Relaxed structures: Pnma Ni2Si(001) on C2/m SrBi2O4(100)

3 cells of Ni2Si(001) on 2 of SrBi2O4(100), with [1-10] along [001]; the film is strained by +0.9% and −4.8% in the plane and +2.4% along its normal. The learned potential PET-MAD placed the film on the substrate, for up to three pairs of terminations. DFT then relaxed up to 6 Å on each side of the interface, with the rest of the substrate held and the rest of the film rigid, and the same atoms of each slab alone.

The interface (16 Bi, 48 Ni, 32 O, 24 Si and 8 Sr atoms), relaxed in r2SCAN+rVV10:
128
Lattice="0 6.0357 0 -8.6748 0 0 0 0 46.08" pbc="T T F"
Bi -6.505 3.102 7.107
Bi -2.168 3.102 7.107
O -8.671 3.734 7.405
O -4.334 3.734 7.405
O -6.504 5.21 7.452
O -2.167 5.21 7.452
Bi -4.338 5.894 7.533
Bi -0.001 5.894 7.533
O -6.504 2.382 9.002
O -2.166 2.382 9.002
O -4.337 5.843 9.546
O 0.001 5.843 9.546
Sr -8.674 3.428 10.166
Sr -4.336 3.428 10.166
Sr -6.505 0.557 10.688
Sr -2.167 0.557 10.688
O -6.506 4.189 11.316
O -2.169 4.189 11.316
O -4.337 1.597 11.856
O 0 1.597 11.856
Bi -6.506 4.112 13.331
Bi -2.169 4.112 13.331
O -6.506 0.244 13.483
O -2.169 0.244 13.483
O -4.337 4.797 13.477
O 0 4.797 13.477
Bi -4.337 0.891 13.77
Bi 0 0.891 13.77
Bi -4.337 3.786 16.658
Bi 0 3.786 16.658
O -6.506 4.433 16.945
O -2.169 4.433 16.945
O -4.337 5.916 16.951
O 0 5.916 16.951
Bi -6.506 0.565 17.098
Bi -2.169 0.565 17.098
O -4.337 3.08 18.573
O 0 3.08 18.573
O -6.509 0.484 19.102
O -2.208 0.52 19.123
Sr -6.556 4.027 19.717
Sr -2.165 4.141 19.748
Sr -4.424 1.135 20.203
Sr -8.67 1.178 20.29
O -4.487 4.73 20.798
O -8.493 4.9 20.89
O -6.758 2.197 21.611
O -1.528 2.593 21.735
O -2.173 5.335 22.243
O -4.331 0.89 22.735
Bi -0.431 4.165 22.687
Bi -4.147 4.754 22.807
Bi -6.211 1.799 23.593
Bi -2.36 1.441 23.73
O -6.44 5.654 24.07
O -8.455 1.872 24.556
Si -6.576 5.123 25.622
Si -3.259 3.35 25.678
Si -0.391 1.018 25.832
Ni -1.96 5.281 25.947
Ni -4.65 1.483 26.119
Ni -7.705 3.206 26.051
Ni -5.241 3.756 26.76
Ni -2.312 1.591 26.867
Ni -8.297 5.404 26.962
Si -0.958 3.608 27.172
Si -3.746 5.79 27.212
Si -6.475 1.906 27.335
Ni -5.948 5.836 27.795
Ni -0.018 1.675 27.951
Ni -3.052 3.758 27.983
Ni -4.405 1.727 28.612
Ni -7.32 3.743 28.57
Ni -1.597 5.755 28.555
Si -2.222 1.792 29.183
Si -5.154 3.782 29.152
Si -8.05 5.785 29.219
Ni -0.914 3.623 29.546
Ni -6.699 1.579 29.596
Ni -3.844 5.599 29.567
Ni -6.232 5.276 30.444
Ni -0.458 1.274 30.467
Ni -3.346 3.279 30.474
Si -2.025 5.107 30.844
Si -4.912 1.069 30.866
Si -7.802 3.095 30.852
Ni -2.723 1.12 31.503
Ni -5.615 3.132 31.503
Ni -8.507 5.144 31.503
Ni -7.061 1.12 32.106
Ni -1.278 3.132 32.106
Ni -4.169 5.144 32.106
Si -0.566 1.087 32.772
Si -3.458 3.098 32.772
Si -6.35 5.11 32.772
Ni -4.796 1.267 33.15
Ni -7.687 3.279 33.15
Ni -1.904 5.29 33.15
Ni -2.406 1.545 34.029
Ni -5.298 3.557 34.029
Ni -8.189 5.569 34.029
Si -6.646 1.7 34.397
Si -0.862 3.712 34.397
Si -3.754 5.724 34.397
Ni -0.155 1.668 35.088
Ni -3.047 3.68 35.088
Ni -5.938 5.692 35.088
Ni -4.491 1.671 35.642
Ni -7.383 3.683 35.642
Ni -1.6 5.694 35.642
Si -2.31 1.697 36.339
Si -5.201 3.709 36.339
Si -8.093 5.721 36.339
Ni -6.756 1.536 36.674
Ni -0.973 3.548 36.674
Ni -3.865 5.559 36.674
Ni -0.505 1.199 37.596
Ni -3.396 3.211 37.596
Ni -6.288 5.223 37.596
Si -4.982 0.994 38.175
Si -7.874 3.005 38.175
Si -2.091 5.017 38.175
Ni -2.772 1.064 38.506
Ni -5.664 3.076 38.506
Ni -8.555 5.088 38.506
Ni -7.138 1.012 38.989
Ni -1.354 3.024 38.989
Ni -4.246 5.036 38.989

The strained slab of Pnma Ni2Si(001) alone (48 Ni and 24 Si atoms), relaxed in r2SCAN+rVV10:
72
Lattice="0 6.0357 0 -8.6748 0 0 0 0 26.88" pbc="T T F"
Si -0.397 1.301 6.78
Si -3.289 3.313 6.78
Si -6.18 5.325 6.78
Ni -4.772 1.247 7.029
Ni -7.664 3.259 7.029
Ni -1.881 5.271 7.029
Ni -2.395 1.527 7.926
Ni -5.287 3.539 7.926
Ni -8.179 5.551 7.926
Si -6.66 1.635 8.18
Si -0.877 3.646 8.18
Si -3.769 5.658 8.18
Ni -0.139 1.647 9.079
Ni -3.03 3.659 9.079
Ni -5.922 5.671 9.079
Ni -4.47 1.65 9.556
Ni -7.362 3.662 9.556
Ni -1.578 5.674 9.556
Si -2.288 1.68 10.256
Si -5.18 3.692 10.256
Si -8.072 5.704 10.256
Ni -6.721 1.534 10.589
Ni -0.938 3.546 10.589
Ni -3.83 5.558 10.589
Ni -0.468 1.207 11.532
Ni -3.359 3.219 11.532
Ni -6.251 5.231 11.532
Si -4.922 1.027 11.882
Si -7.814 3.039 11.882
Si -2.03 5.051 11.882
Ni -2.741 1.057 12.56
Ni -5.633 3.069 12.56
Ni -8.524 5.081 12.56
Ni -7.078 1.057 13.162
Ni -1.295 3.069 13.162
Ni -4.187 5.081 13.162
Si -0.584 1.024 13.828
Si -3.476 3.036 13.828
Si -6.367 5.048 13.828
Ni -4.813 1.204 14.207
Ni -7.705 3.216 14.207
Ni -1.922 5.228 14.207
Ni -2.424 1.482 15.085
Ni -5.315 3.494 15.085
Ni -8.207 5.506 15.085
Si -6.663 1.638 15.453
Si -0.88 3.65 15.453
Si -3.772 5.662 15.453
Ni -0.173 1.605 16.144
Ni -3.064 3.617 16.144
Ni -5.956 5.629 16.144
Ni -4.509 1.608 16.698
Ni -7.4 3.62 16.698
Ni -1.617 5.632 16.698
Si -2.327 1.634 17.395
Si -5.219 3.646 17.395
Si -8.111 5.658 17.395
Ni -6.774 1.473 17.73
Ni -0.991 3.485 17.73
Ni -3.882 5.497 17.73
Ni -0.522 1.136 18.652
Ni -3.414 3.148 18.652
Ni -6.306 5.16 18.652
Si -5 0.931 19.231
Si -7.891 2.943 19.231
Si -2.108 4.955 19.231
Ni -2.79 1.002 19.562
Ni -5.681 3.013 19.562
Ni -8.573 5.025 19.562
Ni -7.155 0.949 20.046
Ni -1.372 2.961 20.046
Ni -4.263 4.973 20.046

The interface (16 Bi, 48 Ni, 32 O, 24 Si and 8 Sr atoms), relaxed in r2SCAN+rVV10:
128
Lattice="0 6.0357 0 -8.6748 0 0 0 0 44.8" pbc="T T F"
Bi -6.505 3.102 6.617
Bi -2.168 3.102 6.617
O -8.671 3.734 6.915
O -4.334 3.734 6.915
O -6.504 5.21 6.962
O -2.167 5.21 6.962
Bi -4.338 5.894 7.043
Bi -0.001 5.894 7.043
O -6.504 2.382 8.512
O -2.166 2.382 8.512
O -4.337 5.843 9.056
O 0.001 5.843 9.056
Sr -8.674 3.428 9.676
Sr -4.336 3.428 9.676
Sr -6.505 0.557 10.197
Sr -2.167 0.557 10.197
O -6.506 4.189 10.826
O -2.169 4.189 10.826
O -4.337 1.597 11.365
O 0 1.597 11.365
Bi -6.506 4.112 12.84
Bi -2.169 4.112 12.84
O -6.506 0.244 12.993
O -2.169 0.244 12.993
O -4.337 4.797 12.987
O 0 4.797 12.987
Bi -4.337 0.891 13.28
Bi 0 0.891 13.28
Bi -4.337 3.786 16.168
Bi 0 3.786 16.168
O -6.506 4.433 16.455
O -2.169 4.433 16.455
O -4.337 5.916 16.461
O 0 5.916 16.461
Bi -6.506 0.565 16.607
Bi -2.169 0.565 16.607
O -4.337 3.08 18.082
O 0 3.08 18.082
O -6.506 0.51 18.623
O -2.16 0.495 18.618
Sr -6.516 4.117 19.203
Sr -2.155 4.111 19.215
Sr -4.335 1.229 19.765
Sr -8.659 1.285 19.81
O -4.333 4.817 20.333
O -8.668 4.984 20.474
O -2.093 2.3 20.965
O -6.566 2.432 20.994
O -4.431 0.74 22.326
Bi -4.308 4.626 22.369
Bi -0.097 4.649 22.488
O -2.232 5.291 22.812
O -0.014 0.783 22.876
Bi -2.225 1.522 22.898
Bi -6.399 1.611 22.927
O -6.537 5.135 23.416
Ni -8.514 1.223 24.926
Ni -2.466 5.18 24.963
Ni -5.265 2.991 25.1
Si -6.629 4.955 25.095
Si -3.903 0.964 25.438
Si -0.999 3.125 25.38
Ni -0.114 5.102 26.049
Ni -6.145 0.933 26.102
Ni -3.128 3.012 26.137
Ni -7.472 3.075 26.265
Ni -4.62 5.026 26.393
Ni -1.735 1.007 26.572
Si -8.187 1.039 27.234
Si -2.359 4.96 27.213
Si -5.354 2.978 27.343
Ni -6.793 5.062 27.629
Ni -3.97 1.094 27.713
Ni -0.982 3.102 27.684
Ni -3.46 3.452 28.54
Ni -0.545 5.465 28.513
Ni -6.346 1.359 28.569
Si -2.125 1.602 28.92
Si -7.894 3.618 28.925
Si -4.996 5.557 28.902
Ni -8.608 1.567 29.575
Ni -5.733 3.546 29.603
Ni -2.814 5.586 29.568
Ni -4.265 1.553 30.209
Ni -1.379 3.569 30.203
Ni -7.161 5.572 30.203
Si -6.449 1.585 30.851
Si -3.557 3.597 30.851
Si -0.666 5.609 30.851
Ni -2.003 1.405 31.229
Ni -7.787 3.417 31.229
Ni -4.895 5.429 31.229
Ni -8.26 1.085 32.12
Ni -5.368 3.097 32.12
Ni -2.477 5.109 32.12
Si -3.815 0.904 32.499
Si -0.923 2.916 32.499
Si -6.707 4.927 32.499
Ni -5.995 0.937 33.163
Ni -3.103 2.949 33.163
Ni -0.211 4.96 33.163
Ni -1.651 0.923 33.715
Ni -7.434 2.935 33.715
Ni -4.543 4.947 33.715
Si -8.162 0.92 34.464
Si -5.27 2.932 34.464
Si -2.378 4.944 34.464
Ni -3.915 1.058 34.778
Ni -1.023 3.07 34.778
Ni -6.806 5.082 34.778
Ni -6.302 1.342 35.682
Ni -3.411 3.354 35.682
Ni -0.519 5.366 35.682
Si -2.018 1.425 36.008
Si -7.801 3.437 36.008
Si -4.91 5.449 36.008
Ni -8.521 1.409 36.909
Ni -5.629 3.421 36.909
Ni -2.738 5.433 36.909
Ni -4.197 1.433 37.229
Ni -1.306 3.445 37.229
Ni -7.089 5.457 37.229
Si -6.36 1.433 38.034
Si -3.468 3.445 38.034
Si -0.577 5.456 38.034
Ni -1.953 1.321 38.222
Ni -7.736 3.333 38.222
Ni -4.844 5.345 38.222

The strained slab of Pnma Ni2Si(001) alone (48 Ni and 24 Si atoms), relaxed in r2SCAN+rVV10:
72
Lattice="0 6.0357 0 -8.6748 0 0 0 0 26.88" pbc="T T F"
Ni -8.292 1.167 6.863
Ni -5.4 3.178 6.863
Ni -2.508 5.191 6.863
Si -3.871 1.035 7.08
Si -0.98 3.047 7.08
Si -6.763 5.059 7.08
Ni -6.044 1.05 7.843
Ni -3.152 3.062 7.843
Ni -0.261 5.073 7.843
Ni -1.725 1.077 8.171
Ni -7.509 3.089 8.17
Ni -4.617 5.101 8.171
Si -8.197 1.026 9.079
Si -5.306 3.038 9.079
Si -2.414 5.05 9.079
Ni -3.916 1.11 9.427
Ni -1.024 3.122 9.427
Ni -6.807 5.134 9.427
Ni -6.321 1.422 10.311
Ni -3.429 3.435 10.311
Ni -0.537 5.446 10.311
Si -2.091 1.583 10.669
Si -7.874 3.595 10.669
Si -4.983 5.607 10.669
Ni -8.592 1.565 11.358
Ni -5.701 3.576 11.359
Ni -2.809 5.588 11.358
Ni -4.248 1.558 11.96
Ni -1.357 3.57 11.96
Ni -7.14 5.582 11.96
Si -6.429 1.591 12.619
Si -3.537 3.603 12.619
Si -0.645 5.615 12.619
Ni -1.983 1.411 12.997
Ni -7.766 3.422 12.997
Ni -4.875 5.434 12.997
Ni -8.24 1.091 13.888
Ni -5.348 3.102 13.888
Ni -2.457 5.114 13.888
Si -3.795 0.909 14.267
Si -0.903 2.921 14.267
Si -6.686 4.933 14.267
Ni -5.974 0.942 14.932
Ni -3.083 2.954 14.932
Ni -0.191 4.966 14.932
Ni -1.631 0.929 15.483
Ni -7.414 2.941 15.483
Ni -4.522 4.953 15.483
Si -8.141 0.926 16.233
Si -5.25 2.938 16.233
Si -2.358 4.95 16.233
Ni -3.894 1.063 16.546
Ni -1.003 3.075 16.546
Ni -6.786 5.087 16.546
Ni -6.282 1.348 17.45
Ni -3.39 3.36 17.45
Ni -0.499 5.372 17.45
Si -1.998 1.431 17.776
Si -7.781 3.442 17.776
Si -4.889 5.454 17.776
Ni -8.501 1.415 18.677
Ni -5.609 3.426 18.677
Ni -2.717 5.438 18.677
Ni -4.177 1.439 18.997
Ni -1.286 3.451 18.997
Ni -7.069 5.463 18.997
Si -6.34 1.438 19.802
Si -3.448 3.45 19.802
Si -0.556 5.462 19.802
Ni -1.932 1.327 19.991
Ni -7.716 3.338 19.991
Ni -4.824 5.35 19.991

The interface (16 Bi, 48 Ni, 32 O, 24 Si and 8 Sr atoms), relaxed in r2SCAN+rVV10:
128
Lattice="0 6.0357 0 -8.6748 0 0 0 0 46.08" pbc="T T F"
Bi -6.505 3.102 7.07
Bi -2.168 3.102 7.07
O -8.671 3.734 7.368
O -4.334 3.734 7.368
O -6.504 5.21 7.414
O -2.167 5.21 7.414
Bi -4.338 5.894 7.496
Bi -0.001 5.894 7.496
O -6.504 2.382 8.965
O -2.166 2.382 8.965
O -4.337 5.843 9.509
O 0.001 5.843 9.509
Sr -8.674 3.428 10.129
Sr -4.336 3.428 10.129
Sr -6.505 0.557 10.65
Sr -2.167 0.557 10.65
O -6.506 4.189 11.278
O -2.169 4.189 11.278
O -4.337 1.597 11.818
O 0 1.597 11.818
Bi -6.506 4.112 13.293
Bi -2.169 4.112 13.293
O -6.506 0.244 13.446
O -2.169 0.244 13.446
O -4.337 4.797 13.44
O 0 4.797 13.44
Bi -4.337 0.891 13.732
Bi 0 0.891 13.732
Bi -4.337 3.786 16.621
Bi 0 3.786 16.621
O -6.506 4.433 16.908
O -2.169 4.433 16.908
O -4.337 5.916 16.914
O 0 5.916 16.914
Bi -6.506 0.565 17.06
Bi -2.169 0.565 17.06
O -4.337 3.08 18.535
O 0 3.08 18.535
O -6.509 0.484 19.063
O -2.165 0.496 19.07
Sr -6.497 4.083 19.716
Sr -2.183 4.153 19.704
Sr -8.646 1.216 20.204
Sr -4.353 1.246 20.207
O -8.607 4.825 20.794
O -4.512 4.976 20.965
O -2.306 2.376 21.355
O -6.37 2.176 21.485
O -2.226 5.552 22.655
O -8.671 0.894 22.81
Bi -0.121 4.753 22.821
Bi -4.289 4.734 22.965
Bi -2.086 1.589 23.234
Bi -6.596 1.524 23.447
O -6.605 5.311 23.479
O -4.331 0.841 23.564
Ni -6.957 4.834 25.401
Ni -4.16 0.725 25.555
Ni -1.359 2.733 25.609
Si -7.904 2.961 26.236
Si -2.046 0.767 26.303
Si -4.946 4.838 26.303
Ni -6.506 1 26.516
Ni -0.678 4.952 26.502
Ni -3.606 2.96 26.588
Ni -0.15 1.222 27.415
Ni -5.991 3.239 27.429
Ni -3.071 5.231 27.457
Si -7.483 5.376 27.693
Si -4.649 1.369 27.759
Si -1.726 3.4 27.785
Ni -2.445 1.363 28.554
Ni -8.232 3.37 28.564
Ni -5.345 5.373 28.573
Ni -1 5.384 29.048
Ni -6.782 1.357 29.069
Ni -3.911 3.368 29.096
Si -0.288 1.384 29.749
Si -6.09 3.4 29.765
Si -3.172 5.404 29.774
Ni -4.519 1.213 30.104
Ni -1.631 3.239 30.119
Ni -7.425 5.257 30.099
Ni -2.09 0.892 31.031
Ni -7.882 2.9 31.033
Ni -4.986 4.909 31.038
Si -6.317 0.708 31.396
Si -3.426 2.72 31.396
Si -0.534 4.732 31.396
Ni -8.497 0.741 32.061
Ni -5.605 2.753 32.061
Ni -2.714 4.765 32.061
Ni -4.16 0.741 32.664
Ni -1.269 2.753 32.664
Ni -7.052 4.764 32.664
Si -1.98 0.708 33.329
Si -7.763 2.72 33.329
Si -4.872 4.732 33.329
Ni -6.425 0.889 33.707
Ni -3.534 2.901 33.707
Ni -0.642 4.913 33.707
Ni -0.148 1.175 34.596
Ni -5.931 3.187 34.596
Ni -3.04 5.199 34.596
Si -4.582 1.329 34.962
Si -1.691 3.341 34.962
Si -7.474 5.353 34.962
Ni -2.405 1.304 35.65
Ni -8.188 3.316 35.65
Ni -5.296 5.328 35.65
Ni -6.739 1.299 36.171
Ni -3.847 3.311 36.171
Ni -0.956 5.322 36.171
Si -0.254 1.338 36.913
Si -6.038 3.35 36.913
Si -3.146 5.362 36.913
Ni -4.468 1.157 37.29
Ni -1.576 3.169 37.29
Ni -7.359 5.181 37.29
Ni -2.097 0.891 38.168
Ni -7.88 2.903 38.168
Ni -4.989 4.915 38.168
Si -6.327 0.724 38.532
Si -3.435 2.736 38.532
Si -0.544 4.748 38.532
Ni -8.479 0.718 39.042
Ni -5.587 2.73 39.042
Ni -2.695 4.742 39.042

The strained slab of Pnma Ni2Si(001) alone (48 Ni and 24 Si atoms), relaxed in r2SCAN+rVV10:
72
Lattice="0 6.0357 0 -8.6748 0 0 0 0 26.88" pbc="T T F"
Ni -7.126 4.822 6.714
Ni -3.985 0.955 6.85
Ni -1.496 2.655 6.894
Si -1.839 0.511 7.069
Si -7.917 2.793 7.217
Si -4.998 5.036 7.271
Ni -6.452 0.996 7.63
Ni -3.74 3.165 7.678
Ni -0.651 4.819 7.682
Ni -0.152 1.147 8.504
Ni -6.044 3.32 8.485
Ni -3.067 5.31 8.532
Si -4.673 1.51 8.918
Si -7.478 5.405 8.883
Si -1.854 3.454 8.957
Ni -2.453 1.387 9.578
Ni -8.285 3.357 9.601
Ni -5.32 5.439 9.638
Ni -6.798 1.395 10.169
Ni -3.929 3.414 10.219
Ni -1.018 5.405 10.167
Si -0.318 1.422 10.831
Si -6.132 3.467 10.811
Si -3.201 5.465 10.853
Ni -4.543 1.264 11.225
Ni -1.649 3.267 11.235
Ni -7.448 5.3 11.22
Ni -2.124 0.944 12.113
Ni -7.909 2.953 12.111
Ni -5.025 4.963 12.12
Si -6.354 0.769 12.498
Si -3.463 2.781 12.498
Si -0.571 4.793 12.498
Ni -8.534 0.802 13.163
Ni -5.642 2.814 13.163
Ni -2.751 4.826 13.163
Ni -4.198 0.802 13.766
Ni -1.306 2.813 13.766
Ni -7.089 4.825 13.766
Si -2.018 0.769 14.431
Si -7.801 2.781 14.431
Si -4.909 4.793 14.431
Ni -6.463 0.95 14.809
Ni -3.571 2.962 14.809
Ni -0.679 4.974 14.809
Ni -0.185 1.236 15.698
Ni -5.968 3.248 15.698
Ni -3.077 5.26 15.698
Si -4.619 1.39 16.064
Si -1.728 3.402 16.064
Si -7.511 5.414 16.064
Ni -2.442 1.365 16.752
Ni -8.225 3.377 16.752
Ni -5.333 5.389 16.752
Ni -6.776 1.359 17.273
Ni -3.884 3.371 17.273
Ni -0.993 5.383 17.273
Si -0.291 1.399 18.015
Si -6.075 3.411 18.015
Si -3.183 5.423 18.015
Ni -4.505 1.218 18.392
Ni -1.614 3.23 18.392
Ni -7.397 5.242 18.392
Ni -2.134 0.952 19.27
Ni -7.917 2.964 19.27
Ni -5.026 4.976 19.27
Si -6.364 0.785 19.634
Si -3.472 2.797 19.634
Si -0.581 4.809 19.634
Ni -8.516 0.779 20.144
Ni -5.624 2.791 20.144
Ni -2.732 4.803 20.144
